Relaxed structures from a DFT study of interstitial H at the 1/2⟨111⟩ edge dislocation in Nb (Im-3m)

They can include metastable forms and reference structures, such as a clean host or a free molecule. Learned potentials proposed many of the starting structures, and made any amorphous part.

The defect in the dipole's cell (HNb414), relaxed in PBEsol with the first 231 atoms held:
415
Lattice="32.6508 0 0 0.5205 27.8185 -2.6723 0 0 8.0168" pbc="T T T"
Nb 6.192 17.789 -1.361
Nb 11.879 22.409 -1.353
Nb 14.924 26.809 -1.356
Nb 11.954 26.943 -1.353
Nb 9.033 27.004 -1.351
Nb 14.547 17.658 -1.321
Nb 8.995 17.804 -1.336
Nb 11.789 17.762 -1.32
Nb 6.155 22.422 -1.344
Nb 9.017 22.437 -1.348
Nb 3.171 26.859 -1.346
Nb 6.121 26.969 -1.348
Nb 3.302 5.685 -0.053
Nb 6.39 5.885 -0.086
Nb 0.581 1.146 -0.026
Nb 15.481 1.141 0.003
Nb 3.584 1.307 -0.032
Nb 12.477 1.31 0.004
Nb 6.557 1.438 -0.029
Nb 9.505 1.443 -0.002
Nb 21.5 5.403 -0.008
Nb 24.36 5.384 -0.013
Nb 27.224 5.407 -0.016
Nb 18.624 5.462 0.002
Nb 30.104 5.469 -0.021
Nb 0.351 5.561 -0.037
Nb 15.724 5.557 0.021
Nb 12.765 5.692 0.037
Nb 21.573 10.046 -0.038
Nb 18.805 10.137 -0.041
Nb 29.946 10.129 0.016
Nb 16.091 10.279 -0.03
Nb 32.67 10.267 0.012
Nb 2.693 10.448 0
Nb 13.425 10.468 -0.014
Nb 5.356 10.669 -0.003
Nb 10.761 10.688 -0.009
Nb 8.059 10.792 -0.005
Nb 2.559 15.285 -0.034
Nb 13.566 15.306 0.016
Nb 5.293 15.411 -0.029
Nb 10.831 15.423 0.014
Nb 8.061 15.461 -0.008
Nb 5.227 20.105 -0.019
Nb 8.063 20.132 -0.009
Nb 10.899 20.116 -0.001
Nb 13.72 20.061 -0.001
Nb 13.863 24.626 -0.031
Nb 5.172 24.683 -0.001
Nb 8.065 24.728 -0.011
Nb 10.952 24.707 -0.021
Nb 9.659 5.895 0.06
Nb 4.67 8.166 1.25
Nb 7.227 8.385 1.241
Nb 17.57 3.249 1.349
Nb 32.135 3.3 1.299
Nb 2.482 3.455 1.286
Nb 5.515 3.633 1.29
Nb 8.533 3.694 1.328
Nb 20.587 7.726 1.312
Nb 23.418 7.691 1.316
Nb 26.255 7.699 1.328
Nb 29.085 7.746 1.334
Nb 17.778 7.8 1.318
Nb 31.895 7.833 1.331
Nb 15.009 7.916 1.344
Nb 2.006 7.959 1.305
Nb 17.977 12.588 1.302
Nb 1.711 12.812 1.332
Nb 15.299 12.77 1.318
Nb 4.395 12.996 1.317
Nb 12.624 12.958 1.338
Nb 7.131 13.103 1.322
Nb 9.905 13.091 1.343
Nb 4.333 17.747 1.3
Nb 7.125 17.8 1.319
Nb 9.928 17.796 1.343
Nb 4.239 22.39 1.33
Nb 7.11 22.431 1.327
Nb 9.97 22.432 1.323
Nb 12.837 22.391 1.317
Nb 4.16 26.903 1.324
Nb 12.938 26.906 1.319
Nb 7.095 26.991 1.324
Nb 10.002 26.994 1.32
Nb 14.587 3.4 1.363
Nb 11.556 3.588 1.361
Nb 12.324 8.103 1.392
Nb 9.76 8.363 1.449
Nb 12.713 17.734 1.354
Nb 1.583 1.199 2.643
Nb 4.579 1.356 2.639
Nb 7.54 1.46 2.65
Nb 31.067 5.497 2.647
Nb 1.327 5.598 2.631
Nb 4.307 5.744 2.611
Nb 7.445 5.911 2.619
Nb 22.504 10.029 2.639
Nb 19.723 10.1 2.63
Nb 16.988 10.227 2.637
Nb 3.465 15.334 2.638
Nb 6.213 15.436 2.649
Nb 11.918 24.685 2.648
Nb 13.477 1.254 2.675
Nb 10.491 1.409 2.674
Nb 19.585 5.438 2.669
Nb 22.454 5.392 2.662
Nb 25.314 5.388 2.658
Nb 28.182 5.424 2.655
Nb 16.697 5.521 2.687
Nb 13.761 5.641 2.702
Nb 10.708 5.841 2.738
Nb 28.101 10.064 2.683
Nb 30.86 10.171 2.688
Nb 0.913 10.322 2.68
Nb 14.311 10.4 2.653
Nb 3.578 10.52 2.668
Nb 11.655 10.622 2.663
Nb 6.257 10.727 2.669
Nb 8.96 10.781 2.669
Nb 14.467 15.253 2.684
Nb 11.748 15.392 2.689
Nb 8.987 15.458 2.673
Nb 6.172 20.118 2.656
Nb 9.008 20.131 2.667
Nb 11.842 20.102 2.672
Nb 6.139 24.705 2.668
Nb 9.026 24.729 2.659
Nb 5.519 8.267 3.889
Nb 18.552 3.208 4.018
Nb 0.478 3.348 3.967
Nb 15.587 3.345 4.031
Nb 3.492 3.516 3.958
Nb 12.568 3.525 4.036
Nb 6.523 3.672 3.973
Nb 9.539 3.677 4.014
Nb 21.529 7.71 3.985
Nb 24.364 7.689 3.992
Nb 27.2 7.711 4.003
Nb 18.711 7.77 3.987
Nb 30.025 7.771 4.008
Nb 0.172 7.871 3.996
Nb 15.926 7.873 4.006
Nb 2.905 8.016 3.965
Nb 13.208 8.029 4.043
Nb 8.07 8.384 3.988
Nb 16.19 12.708 3.986
Nb 2.602 12.876 4
Nb 13.518 12.897 4.004
Nb 5.299 13.046 3.986
Nb 8.057 13.111 4.001
Nb 10.819 13.059 4.019
Nb 13.632 17.699 4.026
Nb 5.261 17.772 3.977
Nb 8.06 17.805 4
Nb 10.86 17.782 4.021
Nb 5.198 22.408 4.001
Nb 8.063 22.436 3.999
Nb 10.923 22.423 3.994
Nb 13.797 22.369 3.985
Nb 5.144 26.94 3.997
Nb 13.928 26.86 3.991
Nb 8.065 27.003 3.995
Nb 10.976 26.972 3.992
Nb 10.613 8.295 4.126
Nb 14.479 1.197 5.348
Nb 2.585 1.254 5.315
Nb 5.571 1.402 5.312
Nb 11.483 1.362 5.349
Nb 8.523 1.462 5.334
Nb 20.543 5.418 5.339
Nb 23.407 5.386 5.333
Nb 26.268 5.395 5.329
Nb 29.142 5.445 5.326
Nb 32.032 5.528 5.313
Nb 2.31 5.639 5.299
Nb 5.342 5.82 5.266
Nb 23.437 10.02 5.318
Nb 20.645 10.069 5.304
Nb 17.893 10.18 5.306
Nb 15.199 10.337 5.321
Nb 1.804 10.383 5.349
Nb 12.541 10.544 5.335
Nb 4.464 10.599 5.34
Nb 9.86 10.743 5.339
Nb 7.158 10.771 5.339
Nb 4.376 15.377 5.312
Nb 7.136 15.454 5.328
Nb 4.285 20.088 5.324
Nb 7.117 20.128 5.332
Nb 9.954 20.126 5.343
Nb 12.782 20.083 5.344
Nb 4.203 24.656 5.346
Nb 7.102 24.72 5.337
Nb 9.988 24.722 5.328
Nb 12.888 24.658 5.317
Nb 17.661 5.49 5.352
Nb 14.746 5.596 5.37
Nb 11.752 5.76 5.393
Nb 8.58 5.912 5.356
Nb 29.026 10.093 5.359
Nb 31.768 10.217 5.36
Nb 15.363 15.196 5.351
Nb 9.91 15.445 5.353
Nb 12.66 15.353 5.362
Nb 31.147 3.257 6.648
Nb 1.477 3.4 6.634
Nb 4.504 3.579 6.631
Nb 3.794 8.084 6.621
Nb 6.368 8.347 6.551
Nb 16.581 3.294 6.699
Nb 13.58 3.459 6.709
Nb 10.547 3.64 6.699
Nb 7.53 3.692 6.659
Nb 19.647 7.746 6.658
Nb 22.473 7.699 6.658
Nb 25.31 7.691 6.669
Nb 28.143 7.726 6.677
Nb 16.848 7.834 6.669
Nb 30.961 7.8 6.679
Nb 1.093 7.912 6.66
Nb 14.101 7.968 6.701
Nb 8.903 8.386 6.742
Nb 17.082 12.647 6.652
Nb 0.82 12.751 6.68
Nb 14.409 12.833 6.669
Nb 3.497 12.938 6.667
Nb 11.725 13.014 6.689
Nb 6.211 13.083 6.66
Nb 8.982 13.107 6.681
Nb 11.458 8.194 6.768
Nb 25.282 17.029 -1.36
Nb 22.577 17.08 -1.35
Nb 27.983 17.203 -1.359
Nb 30.64 17.418 -1.367
Nb 0.672 17.587 -1.376
Nb 3.41 17.716 -1.376
Nb 23.769 21.911 -1.395
Nb 20.647 22.087 -1.402
Nb 17.67 22.241 -1.381
Nb 14.759 22.343 -1.365
Nb 20.927 26.476 -1.361
Nb 17.927 26.644 -1.361
Nb 19.9 17.301 -1.347
Nb 17.244 17.505 -1.333
Nb 27.104 22 -1.297
Nb 30.117 22.168 -1.316
Nb 33.041 22.281 -1.329
Nb 3.279 22.367 -1.341
Nb 23.892 26.362 -1.347
Nb 26.841 26.414 -1.319
Nb 29.826 26.554 -1.326
Nb 32.831 26.713 -1.335
H 25.418 21.11 -0.4
Nb 21.839 19.546 -0.126
Nb 19.233 19.812 -0.05
Nb 24.354 0.818 -0.007
Nb 21.439 0.857 -0.004
Nb 27.272 0.873 -0.009
Nb 18.482 0.978 -0.003
Nb 30.234 0.995 -0.013
Nb 24.372 10.014 -0.018
Nb 27.173 10.041 0.006
Nb 24.379 14.7 -0.02
Nb 21.617 14.767 -0.034
Nb 27.143 14.761 -0.003
Nb 18.923 14.944 -0.017
Nb 29.843 14.926 -0.017
Nb 16.254 15.134 0.001
Nb 32.517 15.111 -0.027
Nb 24.367 19.38 -0.03
Nb 29.537 19.784 0.021
Nb 32.262 19.934 -0.011
Nb 2.405 20.039 -0.023
Nb 16.508 19.964 -0.016
Nb 22.872 24.151 -0.028
Nb 25.891 24.155 0.016
Nb 19.838 24.317 -0.049
Nb 28.922 24.292 0.029
Nb 16.823 24.495 -0.043
Nb 31.937 24.46 0.02
Nb 2.251 24.591 0.006
Nb 26.933 19.534 0.09
Nb 20.5 3.144 1.34
Nb 23.393 3.094 1.328
Nb 26.28 3.112 1.319
Nb 29.188 3.186 1.311
Nb 20.69 12.439 1.294
Nb 23.45 12.363 1.308
Nb 26.226 12.376 1.333
Nb 28.976 12.472 1.345
Nb 31.684 12.629 1.34
Nb 23.471 17.026 1.322
Nb 26.188 17.077 1.309
Nb 20.781 17.218 1.326
Nb 28.867 17.281 1.312
Nb 18.131 17.442 1.336
Nb 31.53 17.48 1.302
Nb 1.578 17.635 1.295
Nb 15.452 17.612 1.349
Nb 21.683 22.003 1.259
Nb 18.652 22.196 1.287
Nb 1.355 22.312 1.338
Nb 15.722 22.313 1.301
Nb 21.921 26.424 1.311
Nb 24.877 26.362 1.334
Nb 18.93 26.586 1.312
Nb 30.828 26.608 1.344
Nb 1.18 26.764 1.333
Nb 15.924 26.756 1.314
Nb 24.942 21.913 1.389
Nb 28.115 22.065 1.38
Nb 31.095 22.209 1.355
Nb 27.833 26.456 1.351
Nb 22.684 19.466 2.537
Nb 22.533 14.734 2.639
Nb 19.817 14.882 2.649
Nb 0.76 15.173 2.642
Nb 20.119 19.743 2.606
Nb 17.425 19.922 2.647
Nb 3.344 20.066 2.649
Nb 20.849 24.253 2.625
Nb 17.82 24.441 2.624
Nb 14.843 24.588 2.637
Nb 22.414 0.833 2.668
Nb 25.322 0.828 2.665
Nb 19.475 0.928 2.668
Nb 28.253 0.909 2.664
Nb 31.231 1.043 2.655
Nb 16.484 1.084 2.673
Nb 25.307 10.018 2.663
Nb 25.307 14.71 2.66
Nb 28.048 14.813 2.665
Nb 30.735 14.989 2.651
Nb 17.144 15.072 2.668
Nb 25.218 19.42 2.721
Nb 27.773 19.635 2.733
Nb 30.432 19.846 2.68
Nb 0.538 19.974 2.654
Nb 14.652 20.034 2.669
Nb 23.874 24.141 2.667
Nb 26.897 24.178 2.697
Nb 29.933 24.351 2.701
Nb 32.932 24.507 2.686
Nb 3.23 24.626 2.676
Nb 22.741 21.939 3.914
Nb 21.467 3.121 4.008
Nb 24.355 3.092 3.997
Nb 27.246 3.132 3.988
Nb 30.165 3.219 3.98
Nb 21.606 12.406 3.968
Nb 24.376 12.357 3.989
Nb 27.146 12.4 4.011
Nb 18.875 12.533 3.969
Nb 29.883 12.52 4.017
Nb 32.578 12.69 4.01
Nb 24.381 17.021 3.988
Nb 21.675 17.149 3.998
Nb 27.089 17.134 3.979
Nb 19.018 17.378 4.004
Nb 29.752 17.355 3.981
Nb 32.424 17.537 3.971
Nb 16.351 17.562 4.017
Nb 2.492 17.678 3.968
Nb 19.643 22.149 3.951
Nb 29.12 22.12 4.037
Nb 32.074 22.247 4.021
Nb 2.319 22.342 4.007
Nb 16.691 22.279 3.967
Nb 22.909 26.388 3.989
Nb 25.858 26.376 4.019
Nb 19.931 26.531 3.983
Nb 28.829 26.503 4.02
Nb 16.926 26.7 3.984
Nb 31.829 26.66 4.013
Nb 2.178 26.814 4.001
Nb 26.013 21.929 4.075
Nb 23.547 19.423 5.244
Nb 20.997 19.663 5.249
Nb 23.385 0.821 5.339
Nb 26.295 0.847 5.337
Nb 20.459 0.89 5.34
Nb 29.241 0.95 5.335
Nb 17.484 1.03 5.343
Nb 32.232 1.095 5.322
Nb 26.241 10.026 5.344
Nb 23.452 14.71 5.316
Nb 26.227 14.729 5.34
Nb 20.715 14.823 5.314
Nb 28.947 14.867 5.334
Nb 18.034 15.01 5.334
Nb 31.625 15.05 5.32
Nb 1.657 15.232 5.312
Nb 18.339 19.874 5.308
Nb 31.344 19.894 5.34
Nb 1.471 20.009 5.322
Nb 15.583 20.002 5.337
Nb 24.879 24.132 5.345
Nb 21.858 24.194 5.303
Nb 18.825 24.385 5.294
Nb 15.829 24.543 5.306
Nb 26.083 19.449 5.422
Nb 28.649 19.719 5.378
Nb 27.914 24.235 5.37
Nb 30.94 24.408 5.369
Nb 1.269 24.552 5.354
Nb 22.526 12.378 6.645
Nb 19.779 12.483 6.638
Nb 22.431 3.103 6.676
Nb 25.317 3.099 6.667
Nb 19.529 3.174 6.687
Nb 28.215 3.156 6.658
Nb 25.301 12.361 6.671
Nb 28.064 12.431 6.688
Nb 30.786 12.572 6.687

The defect in the dipole's cell (HNb414), relaxed in PBEsol with the first 231 atoms held:
415
Lattice="32.6508 0 0 0.5205 27.8185 -2.6723 0 0 8.0168" pbc="T T T"
Nb 3.41 17.716 -1.375
Nb 6.192 17.789 -1.361
Nb 11.879 22.409 -1.353
Nb 11.954 26.943 -1.353
Nb 9.033 27.004 -1.351
Nb 8.995 17.804 -1.336
Nb 11.789 17.762 -1.32
Nb 3.279 22.367 -1.34
Nb 6.155 22.422 -1.344
Nb 9.017 22.437 -1.348
Nb 3.171 26.859 -1.346
Nb 6.121 26.969 -1.348
Nb 3.302 5.685 -0.053
Nb 6.39 5.885 -0.086
Nb 0.581 1.146 -0.026
Nb 3.584 1.307 -0.032
Nb 12.477 1.31 0.004
Nb 6.557 1.438 -0.029
Nb 9.505 1.443 -0.002
Nb 21.5 5.403 -0.008
Nb 24.36 5.384 -0.013
Nb 27.224 5.407 -0.016
Nb 18.624 5.462 0.002
Nb 30.104 5.469 -0.021
Nb 0.351 5.561 -0.037
Nb 15.724 5.557 0.021
Nb 12.765 5.692 0.037
Nb 27.172 10.042 0.006
Nb 18.805 10.137 -0.041
Nb 29.946 10.129 0.016
Nb 16.091 10.279 -0.03
Nb 32.67 10.267 0.012
Nb 2.693 10.448 0
Nb 13.425 10.468 -0.014
Nb 5.356 10.669 -0.003
Nb 10.761 10.688 -0.009
Nb 8.059 10.792 -0.005
Nb 2.559 15.285 -0.034
Nb 13.566 15.306 0.016
Nb 5.293 15.411 -0.029
Nb 10.831 15.423 0.014
Nb 8.061 15.461 -0.008
Nb 2.405 20.04 -0.023
Nb 5.227 20.105 -0.019
Nb 8.063 20.132 -0.009
Nb 10.899 20.116 -0.001
Nb 2.25 24.59 0.007
Nb 5.172 24.683 -0.001
Nb 8.065 24.728 -0.011
Nb 10.952 24.707 -0.021
Nb 9.659 5.895 0.06
Nb 4.67 8.166 1.25
Nb 7.227 8.385 1.241
Nb 29.187 3.184 1.31
Nb 32.135 3.3 1.299
Nb 2.482 3.455 1.286
Nb 5.515 3.633 1.29
Nb 8.533 3.694 1.328
Nb 20.587 7.726 1.312
Nb 23.418 7.691 1.316
Nb 26.255 7.699 1.328
Nb 29.085 7.746 1.334
Nb 17.778 7.8 1.318
Nb 31.895 7.833 1.331
Nb 15.009 7.916 1.344
Nb 2.006 7.959 1.305
Nb 31.684 12.628 1.341
Nb 1.711 12.812 1.332
Nb 15.299 12.77 1.318
Nb 4.395 12.996 1.317
Nb 12.624 12.958 1.338
Nb 7.131 13.103 1.322
Nb 9.905 13.091 1.343
Nb 1.579 17.634 1.296
Nb 4.333 17.747 1.3
Nb 7.125 17.8 1.319
Nb 9.928 17.796 1.343
Nb 4.239 22.39 1.33
Nb 7.11 22.431 1.327
Nb 9.97 22.432 1.323
Nb 1.178 26.762 1.334
Nb 4.16 26.903 1.324
Nb 12.938 26.906 1.319
Nb 7.095 26.991 1.324
Nb 10.002 26.994 1.32
Nb 14.587 3.4 1.363
Nb 11.556 3.588 1.361
Nb 12.324 8.103 1.392
Nb 9.76 8.363 1.449
Nb 1.583 1.199 2.643
Nb 4.579 1.356 2.639
Nb 7.54 1.46 2.65
Nb 31.067 5.497 2.647
Nb 1.327 5.598 2.631
Nb 4.307 5.744 2.611
Nb 7.445 5.911 2.619
Nb 19.723 10.1 2.63
Nb 16.988 10.227 2.637
Nb 0.761 15.171 2.644
Nb 3.465 15.334 2.638
Nb 6.213 15.436 2.649
Nb 3.344 20.066 2.65
Nb 11.918 24.685 2.648
Nb 31.23 1.042 2.654
Nb 13.477 1.254 2.675
Nb 10.491 1.409 2.674
Nb 19.585 5.438 2.669
Nb 22.454 5.392 2.662
Nb 25.314 5.388 2.658
Nb 28.182 5.424 2.655
Nb 16.697 5.521 2.687
Nb 13.761 5.641 2.702
Nb 10.708 5.841 2.738
Nb 28.101 10.064 2.683
Nb 30.86 10.171 2.688
Nb 0.913 10.322 2.68
Nb 14.311 10.4 2.653
Nb 3.578 10.52 2.668
Nb 11.655 10.622 2.663
Nb 6.257 10.727 2.669
Nb 8.96 10.781 2.669
Nb 11.748 15.392 2.689
Nb 8.987 15.458 2.673
Nb 6.172 20.118 2.656
Nb 9.008 20.131 2.667
Nb 11.842 20.102 2.672
Nb 3.228 24.626 2.676
Nb 6.139 24.705 2.668
Nb 9.026 24.729 2.659
Nb 5.519 8.267 3.889
Nb 30.165 3.218 3.98
Nb 0.478 3.348 3.967
Nb 15.587 3.345 4.031
Nb 3.492 3.516 3.958
Nb 12.568 3.525 4.036
Nb 6.523 3.672 3.973
Nb 9.539 3.677 4.014
Nb 21.529 7.71 3.985
Nb 24.364 7.689 3.992
Nb 27.2 7.711 4.003
Nb 18.711 7.77 3.987
Nb 30.025 7.771 4.008
Nb 0.172 7.871 3.996
Nb 15.926 7.873 4.006
Nb 2.905 8.016 3.965
Nb 13.208 8.029 4.043
Nb 8.07 8.384 3.988
Nb 32.579 12.689 4.011
Nb 2.602 12.876 4
Nb 13.518 12.897 4.004
Nb 5.299 13.046 3.986
Nb 8.057 13.111 4.001
Nb 10.819 13.059 4.019
Nb 2.492 17.678 3.969
Nb 5.261 17.772 3.977
Nb 8.06 17.805 4
Nb 10.86 17.782 4.021
Nb 2.317 22.342 4.008
Nb 5.198 22.408 4.001
Nb 8.063 22.436 3.999
Nb 10.923 22.423 3.994
Nb 2.176 26.812 4.002
Nb 5.144 26.94 3.997
Nb 8.065 27.003 3.995
Nb 10.976 26.972 3.992
Nb 10.613 8.295 4.126
Nb 32.231 1.093 5.322
Nb 14.479 1.197 5.348
Nb 2.585 1.254 5.315
Nb 5.571 1.402 5.312
Nb 11.483 1.362 5.349
Nb 8.523 1.462 5.334
Nb 20.543 5.418 5.339
Nb 23.407 5.386 5.333
Nb 26.268 5.395 5.329
Nb 29.142 5.445 5.326
Nb 32.032 5.528 5.313
Nb 2.31 5.639 5.299
Nb 5.342 5.82 5.266
Nb 26.24 10.027 5.343
Nb 20.645 10.069 5.304
Nb 17.893 10.18 5.306
Nb 15.199 10.337 5.321
Nb 1.804 10.383 5.349
Nb 12.541 10.544 5.335
Nb 4.464 10.599 5.34
Nb 9.86 10.743 5.339
Nb 7.158 10.771 5.339
Nb 1.658 15.23 5.313
Nb 4.376 15.377 5.312
Nb 7.136 15.454 5.328
Nb 4.285 20.088 5.324
Nb 7.117 20.128 5.332
Nb 9.954 20.126 5.343
Nb 4.203 24.656 5.346
Nb 7.102 24.72 5.337
Nb 9.988 24.722 5.328
Nb 17.661 5.49 5.352
Nb 14.746 5.596 5.37
Nb 11.752 5.76 5.393
Nb 8.58 5.912 5.356
Nb 29.026 10.093 5.359
Nb 31.768 10.217 5.36
Nb 9.91 15.445 5.353
Nb 12.66 15.353 5.362
Nb 31.147 3.257 6.648
Nb 1.477 3.4 6.634
Nb 4.504 3.579 6.631
Nb 3.794 8.084 6.621
Nb 6.368 8.347 6.551
Nb 16.581 3.294 6.699
Nb 13.58 3.459 6.709
Nb 10.547 3.64 6.699
Nb 7.53 3.692 6.659
Nb 19.647 7.746 6.658
Nb 22.473 7.699 6.658
Nb 25.31 7.691 6.669
Nb 28.143 7.726 6.677
Nb 16.848 7.834 6.669
Nb 30.961 7.8 6.679
Nb 1.093 7.912 6.66
Nb 14.101 7.968 6.701
Nb 8.903 8.386 6.742
Nb 30.786 12.571 6.689
Nb 0.82 12.751 6.68
Nb 14.409 12.833 6.669
Nb 3.497 12.938 6.667
Nb 11.725 13.014 6.689
Nb 6.211 13.083 6.66
Nb 8.982 13.107 6.681
Nb 11.458 8.194 6.768
Nb 25.294 17.019 -1.358
Nb 27.991 17.191 -1.36
Nb 30.645 17.415 -1.365
Nb 0.674 17.587 -1.375
Nb 23.785 21.918 -1.425
Nb 20.633 22.094 -1.406
Nb 17.663 22.239 -1.383
Nb 14.758 22.342 -1.365
Nb 23.888 26.366 -1.351
Nb 20.925 26.482 -1.366
Nb 17.924 26.647 -1.362
Nb 14.922 26.811 -1.356
Nb 22.578 17.093 -1.346
Nb 19.906 17.307 -1.345
Nb 17.245 17.506 -1.332
Nb 14.546 17.658 -1.32
Nb 27.058 21.974 -1.283
Nb 30.103 22.165 -1.313
Nb 33.039 22.282 -1.327
Nb 26.84 26.404 -1.326
Nb 29.823 26.55 -1.329
Nb 32.828 26.711 -1.335
Nb 21.848 19.56 -0.122
Nb 19.237 19.813 -0.051
Nb 19.829 24.325 -0.053
Nb 24.353 0.818 -0.01
Nb 21.439 0.861 -0.007
Nb 27.271 0.87 -0.012
Nb 18.481 0.981 -0.006
Nb 30.233 0.993 -0.014
Nb 15.481 1.142 0.002
Nb 21.572 10.045 -0.039
Nb 24.37 10.014 -0.019
Nb 24.377 14.701 -0.018
Nb 21.619 14.775 -0.032
Nb 27.144 14.753 -0.001
Nb 18.925 14.947 -0.015
Nb 29.846 14.921 -0.014
Nb 16.255 15.135 0.002
Nb 32.518 15.11 -0.026
Nb 24.418 19.386 -0.025
Nb 29.543 19.781 0.023
Nb 32.264 19.936 -0.01
Nb 16.51 19.961 -0.016
Nb 13.719 20.06 -0.002
Nb 25.881 24.138 0.006
Nb 22.861 24.168 -0.038
Nb 28.912 24.283 0.027
Nb 16.818 24.498 -0.044
Nb 31.931 24.457 0.02
Nb 13.861 24.627 -0.031
Nb 26.945 19.514 0.096
H 23.322 21.101 0.37
Nb 20.5 3.146 1.339
Nb 23.395 3.094 1.328
Nb 26.281 3.11 1.318
Nb 17.57 3.25 1.349
Nb 20.689 12.442 1.295
Nb 23.447 12.364 1.308
Nb 26.223 12.373 1.334
Nb 28.976 12.47 1.347
Nb 17.976 12.588 1.303
Nb 23.483 17.04 1.323
Nb 26.188 17.065 1.314
Nb 20.788 17.227 1.325
Nb 28.874 17.272 1.315
Nb 18.135 17.443 1.336
Nb 31.533 17.478 1.304
Nb 15.454 17.612 1.35
Nb 21.644 22.026 1.268
Nb 18.639 22.198 1.288
Nb 1.353 22.314 1.34
Nb 15.721 22.312 1.302
Nb 12.836 22.391 1.316
Nb 21.919 26.433 1.304
Nb 24.872 26.358 1.33
Nb 27.831 26.45 1.346
Nb 18.927 26.591 1.309
Nb 30.824 26.605 1.342
Nb 15.921 26.758 1.313
Nb 12.712 17.734 1.354
Nb 24.965 21.909 1.361
Nb 28.1 22.056 1.379
Nb 31.087 22.21 1.354
Nb 22.503 10.028 2.638
Nb 22.532 14.739 2.64
Nb 19.819 14.887 2.65
Nb 22.698 19.469 2.555
Nb 20.127 19.751 2.609
Nb 17.427 19.921 2.648
Nb 23.874 24.138 2.65
Nb 20.837 24.264 2.624
Nb 17.812 24.445 2.623
Nb 14.84 24.589 2.638
Nb 22.415 0.837 2.665
Nb 25.322 0.824 2.662
Nb 19.473 0.934 2.665
Nb 28.251 0.903 2.661
Nb 16.483 1.086 2.672
Nb 25.305 10.017 2.662
Nb 25.303 14.706 2.662
Nb 28.049 14.805 2.669
Nb 30.736 14.986 2.654
Nb 17.146 15.074 2.669
Nb 14.467 15.254 2.684
Nb 25.236 19.417 2.722
Nb 27.785 19.627 2.742
Nb 30.435 19.844 2.681
Nb 0.538 19.976 2.654
Nb 14.652 20.033 2.669
Nb 26.894 24.173 2.692
Nb 29.925 24.348 2.7
Nb 32.926 24.505 2.687
Nb 22.729 21.946 3.91
Nb 21.468 3.122 4.008
Nb 24.356 3.092 3.997
Nb 27.246 3.13 3.987
Nb 18.552 3.209 4.017
Nb 21.604 12.408 3.969
Nb 24.372 12.357 3.99
Nb 27.144 12.398 4.012
Nb 18.876 12.534 3.971
Nb 29.884 12.518 4.019
Nb 16.189 12.708 3.986
Nb 24.383 17.022 3.991
Nb 27.093 17.127 3.984
Nb 21.679 17.155 4.002
Nb 29.757 17.35 3.983
Nb 19.022 17.381 4.004
Nb 32.426 17.536 3.972
Nb 16.353 17.562 4.017
Nb 13.631 17.699 4.025
Nb 29.109 22.119 4.041
Nb 19.634 22.15 3.952
Nb 32.068 22.248 4.023
Nb 16.687 22.278 3.968
Nb 13.795 22.369 3.985
Nb 22.906 26.39 3.981
Nb 25.855 26.375 4.011
Nb 19.927 26.534 3.98
Nb 28.825 26.499 4.018
Nb 16.922 26.702 3.983
Nb 31.825 26.658 4.013
Nb 13.926 26.861 3.991
Nb 26 21.924 4.072
Nb 23.564 19.429 5.247
Nb 23.384 0.821 5.337
Nb 26.295 0.844 5.333
Nb 20.458 0.893 5.337
Nb 29.24 0.947 5.332
Nb 17.483 1.032 5.342
Nb 23.436 10.018 5.317
Nb 23.449 14.715 5.319
Nb 26.226 14.724 5.341
Nb 20.716 14.83 5.317
Nb 28.95 14.862 5.336
Nb 18.035 15.011 5.335
Nb 31.627 15.049 5.322
Nb 21.008 19.668 5.254
Nb 18.341 19.874 5.307
Nb 31.346 19.894 5.343
Nb 1.47 20.01 5.323
Nb 15.583 20 5.337
Nb 12.781 20.083 5.344
Nb 24.878 24.137 5.327
Nb 21.855 24.199 5.296
Nb 18.818 24.387 5.292
Nb 15.825 24.546 5.306
Nb 12.886 24.659 5.317
Nb 15.363 15.197 5.351
Nb 26.096 19.446 5.439
Nb 28.658 19.709 5.384
Nb 27.901 24.224 5.371
Nb 30.932 24.404 5.37
Nb 1.266 24.55 5.355
Nb 22.523 12.381 6.646
Nb 19.779 12.485 6.64
Nb 22.432 3.105 6.676
Nb 25.318 3.097 6.666
Nb 19.528 3.175 6.686
Nb 28.215 3.155 6.656
Nb 25.298 12.36 6.67
Nb 28.063 12.428 6.688
Nb 17.081 12.647 6.653
